Relaxed structures from a DFT study of a Si dangling bond (backed by two Si and one O) near the interface of HfO2/SiO2 on Si(001)

They can include metastable forms and reference structures, such as a clean host or a free molecule. Learned potentials proposed many of the starting structures, and made any amorphous part.

A reaction's end (FH3Hf33O130Si122), relaxed in HSE06:
289
Lattice="10.8885 0 0 0 10.8885 0 1.0762 -0.3654 37.9438" pbc="T T T"
O 2.924 2.444 0.013
Si 1.505 1.611 0.106
O 8.384 8.015 0.246
O 3.078 8.214 0.219
Si 3.997 3.656 0.265
Si 9.49 9.21 0.297
Si 2.002 6.971 0.425
Si 7.25 6.891 0.5
Si 7.515 1.742 0.566
Si 9.2 3.493 0.623
Si 3.932 9.26 1.095
Si 0.266 8.084 1.591
Si 5.675 2.672 1.684
Si 3.012 5.292 1.691
Si 8.479 10.827 1.714
Si 0.154 2.568 1.763
Si 8.329 5.293 1.823
Si 2.811 0.157 1.887
Si 5.74 8.056 1.864
Si 1.588 3.965 3.049
Si 9.83 6.688 3.024
Si 4.41 1.285 3.144
Si 4.354 6.613 3.145
Si 1.602 9.382 3.089
Si 7.115 9.48 3.123
Si 9.835 1.172 3.176
Si 6.957 3.993 3.174
Si 2.991 2.644 4.435
Si 8.408 2.592 4.435
Si 0.265 5.337 4.427
Si 2.963 8.017 4.44
Si 8.478 8.058 4.417
Si 0.303 10.731 4.521
Si 5.736 10.798 4.492
Si 5.69 5.337 4.574
Si 1.651 1.27 5.815
Si 7.079 1.265 5.84
Si 9.774 3.98 5.783
Si 1.608 6.685 5.811
Si 7.098 6.735 5.825
Si 4.334 9.415 5.795
Si 9.797 9.394 5.838
Si 4.293 3.983 5.862
Si 0.258 2.629 7.152
Si 5.694 2.625 7.167
Si 8.438 5.345 7.173
Si 2.958 5.364 7.19
Si 0.264 8.038 7.181
Si 5.712 8.085 7.172
Si 2.996 10.795 7.176
Si 8.44 10.786 7.166
Si 4.361 1.274 8.539
Si 9.781 1.267 8.516
Si 1.603 4.007 8.524
Si 7.048 3.987 8.519
Si 4.342 6.714 8.527
Si 1.62 9.42 8.515
Si 7.078 9.45 8.529
Si 9.787 6.705 8.551
Si 5.743 -0.067 9.886
Si 8.397 2.616 9.871
Si 3.004 2.681 9.856
Si 5.699 5.35 9.882
Si 11.142 5.349 9.903
Si 3.002 8.092 9.881
Si 8.418 8.081 9.895
Si 11.117 10.766 9.851
Si 1.614 1.282 11.095
Si 9.726 3.998 11.212
Si 1.629 6.734 11.23
Si 7.033 6.728 11.236
Si 4.399 9.455 11.216
Si 7.071 1.273 11.302
Si 4.363 4.014 11.287
Si 9.754 9.447 11.28
Si 3.022 0.005 12.427
Si 11.104 2.567 12.437
Si 3.014 5.436 12.61
Si 8.384 5.381 12.586
Si 5.725 8.102 12.636
Si 11.159 8.091 12.591
Si 8.376 -0.123 12.703
Si 5.724 2.647 12.673
Si 1.57 3.965 13.701
Si 1.711 9.53 13.761
Si 9.822 1.249 13.934
Si 9.773 6.741 13.938
Si 4.326 1.239 13.953
Si 7.051 4.052 14.036
Si 4.292 6.855 14.051
Si 7.042 9.403 14.153
Si 2.661 2.455 15.067
Si 10.98 5.107 15.064
Si 0.601 0.12 15.164
Si 8.765 2.901 15.188
Si 3.322 8.71 15.237
Si 5.144 10.323 15.247
Si 5.891 5.71 15.31
Si 8.28 7.781 15.459
O 1.609 1.326 15.597
O 9.888 4.01 15.661
O 7.108 6.695 15.766
H 0.883 5.726 16.148
O 3.059 3.295 16.398
O 8.21 2.145 16.523
H 5.432 -0.148 16.648
O 11.246 10.197 16.568
O 5.123 5.382 16.707
O 2.545 8.618 16.712
O 8.95 8.07 16.936
Si 1.33 9.327 17.549
Si 2.605 3.36 17.948
O 6.512 3.558 17.858
Si 7.883 2.712 18.001
O 10.059 5.9 17.974
O 1.091 3.971 18.088
Si 5.332 4.63 18.111
Si 9.822 7.488 18.186
O 11.266 8.211 18.225
O 9.245 3.467 18.491
O 2.678 1.876 18.553
O 3.851 4.175 18.619
Si 10.521 4.488 18.642
O 1.986 10.24 18.711
O 7.443 1.524 18.974
O 5.948 5.561 19.281
Si 2.07 0.753 19.523
O 9.041 7.749 19.61
O 0.565 1.268 19.877
O 6.658 10.101 19.975
O 10.72 4.752 20.21
Si 7.528 0.567 20.254
O 9.123 0.285 20.435
Si 6.372 5.216 20.805
O 2.928 0.615 20.875
Si 10.386 1.059 21.044
O 7.813 4.569 21.095
Si 9.204 8.015 21.205
Hf 5.984 8.833 21.305
O 5.264 4.199 21.443
O 6.36 6.696 21.485
O 7.075 1.233 21.642
O 10.355 8.986 21.593
O 3.239 5.808 21.669
Hf 9.707 4.499 21.819
O 10.029 2.448 21.879
O 4.131 8.279 21.854
O 7.853 8.584 22.015
O 9.321 6.61 22.062
O 2.837 3.198 22.173
Si 3.873 4.417 22.197
O 1.542 7.747 22.154
O 11.033 0.319 22.333
Si 3.006 7.241 22.364
O 5.402 10.307 22.578
Hf 3.126 1.088 22.784
O 11.264 4.853 23.142
Hf 0.687 9.285 23.121
Hf 7.572 6.685 23.307
O 2.582 10.006 23.284
Hf 6.567 0.899 23.528
O 4.885 1.996 23.565
O 1.57 1.872 23.719
O 6.456 5.069 23.818
Hf 10.423 1.597 23.942
O 3.826 4.652 23.85
O 8.842 4.92 23.939
O 8.393 2.043 23.995
O 3.343 7.269 24.037
O 5.869 7.671 24.012
Hf 4.431 9.251 24.125
Hf 1.826 3.884 24.173
O 10.62 -0.219 24.729
Hf 10.411 6.095 24.716
O 11.447 7.891 24.658
O 8.711 7.503 24.762
O 6.2 10.215 24.899
Hf 7.485 3.669 25.003
Hf 5.027 5.984 24.977
O 3.695 0.401 25.053
O 10.989 3.12 25.25
O 1.36 5.546 25.446
O 6.562 1.741 25.524
Hf 4.523 2.261 25.695
O 2.698 3.069 25.891
O 5.572 4.076 25.923
Hf 2.14 7.38 26.007
O 3.691 8.84 26.02
O 6.672 6.353 26.313
O 3.74 6.092 26.5
O 8.588 9.838 26.512
O 9.772 6.075 26.588
Hf 6.81 -0.167 26.756
O 1.436 0.839 26.844
Hf 8.287 7.654 26.765
Hf 10.508 10.494 26.783
O 7.97 3.835 26.896
O 1.269 9.191 26.866
Hf 3.001 10.542 26.899
O 9.908 1.523 27.043
Hf 0.921 2.779 27.157
O 4.673 0.976 27.336
O 6.481 8.904 27.56
Hf 6.495 5.002 27.881
O 9.966 8.016 28
O 1.926 6.971 28.06
O 7.243 1.221 28.18
O 10.374 3.993 28.175
O 2.223 3.863 28.315
Hf 8.857 2.584 28.369
O 4.889 3.771 28.455
Hf 3.367 5.54 28.486
O 8.012 6.26 28.515
Hf 9.944 5.94 28.731
O 5.199 6.482 28.839
O 2.759 9.802 28.867
O 10.605 10.403 28.862
Hf 0.821 8.59 28.969
Hf 5.576 1.97 29.188
O 0.906 1.945 29.333
O 7.278 3.552 29.392
Hf 5.737 8.419 29.382
O 5.383 10.576 29.646
O 3.711 1.602 29.886
O 11.048 7.026 30.104
Hf 2.328 3.052 30.197
O 9.26 1.973 30.26
O 2.879 5.183 30.373
O 7.35 8.277 30.359
Hf 3.587 10.465 30.519
Hf 10.874 0.57 30.564
O 9.513 4.776 30.672
O 4.386 8.581 30.898
O 0.889 9.445 30.877
O 5.825 2.604 31.221
Hf 7.9 3.335 31.39
O 1.921 0.945 31.582
O 1.01 3.781 31.628
Si 10.537 4.612 31.896
Si 7.684 8.486 31.922
O 3.469 3.469 32.077
O 7.053 5.027 32.08
Hf 11.133 7.961 32.137
O 9.857 0.162 32.247
O 9.144 7.932 32.19
O 2.364 7.304 32.255
O 7.436 10.033 32.282
Hf 2.476 5.277 32.446
Si 4.807 2.688 32.494
O 7.787 1.774 32.594
O 11.204 5.899 32.593
O 6.477 7.683 32.747
O 3.165 9.937 32.704
O 4.236 1.198 32.838
Si 8.388 0.319 32.889
O 4.695 6.049 32.926
Si 2.714 0.58 32.982
O 9.644 3.723 32.964
Hf 4.023 8.052 32.95
Si 6.339 6.035 33.083
O 5.462 3.384 33.816
O 11.151 8.76 33.955
O 1.887 0.946 34.282
O 2.446 5.313 34.407
O 8.261 0.122 34.51
O 7.106 5.952 34.522
Si 9.91 3.551 34.617
O 11.475 3.12 34.806
O 3.396 7.734 34.816
O 8.796 2.558 35.195
O 3.486 2.663 35.209
O 9.546 4.993 35.214
Si 1.9 2.231 35.295
Si 5.114 2.837 35.332
O 9.217 7.53 35.281
Si 2.445 6.557 35.431
Si 10.727 8.172 35.385
Si 7.815 1.297 35.52
O 6.202 1.61 35.455
Si 8.419 6.136 35.468
O 11.81 7.023 35.739
O 5.427 3.752 36.649
O 10.782 9.215 36.657
O 1.639 1.895 36.823
O 2.927 5.999 36.881
O 8.148 0.836 37.023
O 7.839 6.005 36.981
H 10.629 3.599 37.212
F 2.673 -0.207 37.337

A reaction's end (FH3Hf33O130Si122), relaxed in HSE06:
289
Lattice="10.8885 0 0 0 10.8885 0 1.0762 -0.3654 37.9438" pbc="T T T"
O 2.856 2.722 0.163
O 8.325 8.106 0.217
Si 4.035 3.843 0.291
Si 9.465 9.261 0.266
Si 1.592 1.731 0.419
Si 1.993 7.034 0.383
Si 7.209 6.964 0.495
Si 4.086 9.369 0.464
Si 7.515 1.796 0.578
Si 9.179 3.571 0.626
Si 0.239 8.139 1.548
Si 2.818 0.058 1.622
Si 8.485 0.011 1.713
Si 5.675 2.773 1.657
Si 3.027 5.45 1.72
Si 5.643 8.179 1.749
Si 8.307 5.38 1.805
Si 0.103 2.756 1.859
Si 4.272 1.373 2.98
Si 9.784 6.788 3.001
Si 1.529 9.521 3
Si 7.037 9.566 3.047
Si 1.563 4.149 3.072
Si 4.342 6.792 3.128
Si 9.785 1.283 3.193
Si 6.924 4.096 3.16
Si 5.631 0.02 4.38
Si 2.93 2.732 4.376
Si 8.351 2.698 4.433
Si 0.215 5.482 4.438
Si 2.915 8.182 4.382
Si 8.405 8.161 4.369
Si 5.644 5.459 4.535
Si 0.258 10.828 4.493
Si 1.607 1.365 5.785
Si 6.982 1.357 5.775
Si 4.25 4.074 5.801
Si 9.733 4.084 5.768
Si 1.569 6.839 5.777
Si 7.058 6.83 5.8
Si 4.286 9.536 5.758
Si 9.735 9.491 5.793
Si 8.362 -0.008 7.106
Si 0.214 2.722 7.124
Si 5.637 2.723 7.131
Si 2.91 5.467 7.128
Si 5.662 8.185 7.13
Si 2.953 0.012 7.152
Si 8.394 5.443 7.155
Si 0.206 8.153 7.157
Si 4.315 1.374 8.515
Si 9.716 1.356 8.467
Si 1.561 4.11 8.482
Si 6.999 4.077 8.488
Si 4.294 6.804 8.483
Si 9.745 6.801 8.528
Si 1.571 9.523 8.49
Si 7.028 9.542 8.495
Si 11.056 -0.026 9.816
Si 8.347 2.702 9.841
Si 2.955 2.78 9.825
Si 5.648 5.441 9.848
Si 2.952 8.177 9.846
Si 5.695 0.02 9.858
Si 11.099 5.437 9.874
Si 8.368 8.172 9.865
Si 1.561 1.375 11.058
Si 9.683 4.08 11.183
Si 1.585 6.817 11.205
Si 6.987 6.811 11.208
Si 4.355 9.532 11.187
Si 7.027 1.354 11.275
Si 4.316 4.101 11.259
Si 9.706 9.532 11.252
Si 2.968 0.084 12.386
Si 11.06 2.65 12.416
Si 5.676 2.726 12.642
Si 2.967 5.514 12.59
Si 8.338 5.459 12.559
Si 5.681 8.177 12.617
Si 11.11 8.17 12.562
Si 8.33 -0.045 12.68
Si 1.529 4.038 13.688
Si 1.67 9.604 13.728
Si 4.278 1.309 13.915
Si 9.784 1.32 13.91
Si 9.73 6.813 13.914
Si 7.011 4.12 14.01
Si 4.256 6.917 14.035
Si 7.004 9.475 14.137
Si 2.621 2.517 15.047
Si 10.933 5.176 15.046
Si 0.56 0.183 15.143
Si 8.723 2.963 15.168
Si 3.282 8.774 15.201
Si 5.097 10.396 15.215
Si 5.854 5.765 15.298
Si 8.243 7.844 15.448
O 1.565 1.391 15.577
O 9.838 4.08 15.642
O 7.062 6.765 15.745
H 0.829 5.797 16.135
O 3.038 3.333 16.387
O 8.174 2.193 16.499
O 11.209 10.253 16.545
H 5.374 -0.064 16.616
O 5.12 5.408 16.707
O 2.499 8.664 16.671
O 8.913 8.099 16.934
Si 1.293 9.372 17.518
Si 2.581 3.393 17.937
O 6.472 3.55 17.877
Si 7.86 2.726 17.993
O 10.04 5.931 17.98
O 1.065 3.998 18.068
Si 5.312 4.648 18.11
Si 9.794 7.519 18.179
O 11.231 8.258 18.201
O 9.218 3.494 18.472
O 2.658 1.911 18.55
O 3.824 4.212 18.61
Si 10.497 4.51 18.633
O 1.967 10.273 18.679
O 7.459 1.519 18.962
O 5.941 5.567 19.286
Si 2.061 0.774 19.509
O 9.024 7.765 19.614
O 11.446 1.277 19.882
O 6.66 10.093 19.971
Si 7.528 0.562 20.247
O 10.705 4.746 20.205
O 9.121 0.272 20.44
Si 6.374 5.199 20.804
O 2.927 0.612 20.856
Si 10.385 1.045 21.05
O 7.814 4.547 21.089
Si 9.196 8.001 21.213
Hf 5.992 8.814 21.295
O 5.268 4.178 21.439
O 6.367 6.674 21.496
O 7.068 1.223 21.637
O 10.354 8.96 21.609
O 3.243 5.783 21.67
Hf 9.708 4.479 21.821
O 10.029 2.429 21.891
O 4.147 8.251 21.877
O 7.848 8.571 22.028
O 9.311 6.589 22.059
O 2.843 3.172 22.174
Si 3.878 4.393 22.198
O 1.553 7.727 22.151
O 11.037 0.295 22.332
Si 3.013 7.212 22.372
O 5.412 10.276 22.576
Hf 3.131 1.059 22.77
O 11.271 4.822 23.147
Hf 0.694 9.256 23.127
Hf 7.573 6.652 23.319
O 2.591 9.983 23.278
Hf 6.574 0.867 23.525
O 4.885 1.955 23.572
O 1.58 1.839 23.718
O 6.465 5.03 23.826
Hf 10.432 1.564 23.948
O 3.834 4.624 23.851
O 8.849 4.885 23.942
O 8.401 2.005 24.002
O 3.345 7.235 24.044
O 5.876 7.628 24.041
Hf 4.439 9.216 24.126
Hf 1.837 3.85 24.176
Hf 10.419 6.053 24.727
O 11.456 7.849 24.659
O 10.636 10.633 24.733
O 8.72 7.457 24.779
O 6.216 10.174 24.894
Hf 7.494 3.628 25.015
Hf 5.038 5.939 24.991
O 3.708 0.349 25.069
O 11 3.082 25.259
O 6.569 1.697 25.526
O 1.37 5.504 25.453
Hf 4.532 2.207 25.706
O 2.708 3.025 25.891
O 5.579 4.027 25.932
Hf 2.151 7.335 26.009
O 3.704 8.793 26.025
O 6.692 6.288 26.33
O 3.749 6.045 26.508
O 8.607 9.784 26.519
O 9.782 6.015 26.603
Hf 6.824 -0.227 26.755
Hf 8.298 7.597 26.78
Hf 10.525 10.447 26.788
O 1.456 0.79 26.859
O 7.98 3.772 26.91
O 1.278 9.139 26.872
Hf 3.018 10.488 26.913
O 9.928 1.474 27.046
Hf 0.934 2.728 27.161
O 4.688 0.917 27.348
O 6.504 8.843 27.565
Hf 6.507 4.936 27.898
O 9.972 7.949 28.02
O 1.937 6.917 28.065
O 7.257 1.157 28.182
O 10.383 3.932 28.201
O 2.239 3.803 28.32
Hf 8.869 2.516 28.38
O 4.906 3.698 28.472
Hf 3.375 5.487 28.493
O 8.023 6.19 28.545
Hf 9.955 5.876 28.745
O 5.214 6.416 28.846
O 2.773 9.731 28.874
O 10.621 10.344 28.868
Hf 0.83 8.527 28.975
Hf 5.592 1.897 29.204
O 0.921 1.885 29.36
O 7.296 3.482 29.411
Hf 5.767 8.353 29.395
O 5.401 10.503 29.651
O 3.727 1.524 29.901
O 11.063 6.953 30.11
Hf 2.355 2.989 30.204
O 9.267 1.886 30.266
O 2.893 5.124 30.376
O 7.376 8.23 30.38
Hf 3.605 10.383 30.527
Hf 10.892 0.501 30.582
O 9.544 4.661 30.761
O 4.417 8.503 30.904
O 0.906 9.373 30.882
O 5.855 2.505 31.247
Hf 7.928 3.255 31.4
O 1.941 0.861 31.607
O 1.068 3.702 31.666
Si 7.718 8.422 31.945
Si 10.588 4.509 31.973
O 3.515 3.405 32.061
O 7.074 4.933 32.095
Hf 11.166 7.878 32.141
O 9.178 7.861 32.196
O 9.883 0.109 32.275
O 2.407 7.23 32.263
O 7.472 9.966 32.325
Si 4.829 2.609 32.514
Hf 2.523 5.204 32.46
O 7.823 1.721 32.631
O 11.249 5.828 32.614
O 3.209 9.854 32.702
O 6.517 7.602 32.764
Si 8.417 0.261 32.929
O 4.245 1.132 32.879
Si 2.738 0.486 32.996
O 4.738 5.97 32.955
Hf 4.063 7.972 32.971
O 9.786 3.605 33.088
Si 6.385 5.954 33.103
O 5.426 3.312 33.856
O 11.187 8.716 33.939
O 1.919 0.791 34.315
O 2.443 5.222 34.422
O 8.275 0.08 34.55
O 7.191 5.849 34.517
Si 9.993 3.444 34.746
O 3.419 7.635 34.823
O 11.515 2.89 35.099
O 3.49 2.526 35.346
O 8.801 2.512 35.261
O 9.634 4.912 35.302
O 9.264 7.461 35.258
Si 5.114 2.789 35.383
Si 2.449 6.47 35.442
Si 10.755 8.138 35.371
O 6.214 1.581 35.523
Si 1.957 1.954 35.454
Si 8.486 6.061 35.485
Si 7.822 1.247 35.567
O 11.832 6.993 35.739
O 5.431 3.789 36.634
O 10.802 9.215 36.617
O 1.866 1.258 36.915
O 2.875 5.905 36.907
O 7.863 5.994 36.983
O 8.174 0.804 37.067
F 5.83 9.594 37.083
H 10.733 3.624 37.237
O 4.09 7.886 37.936
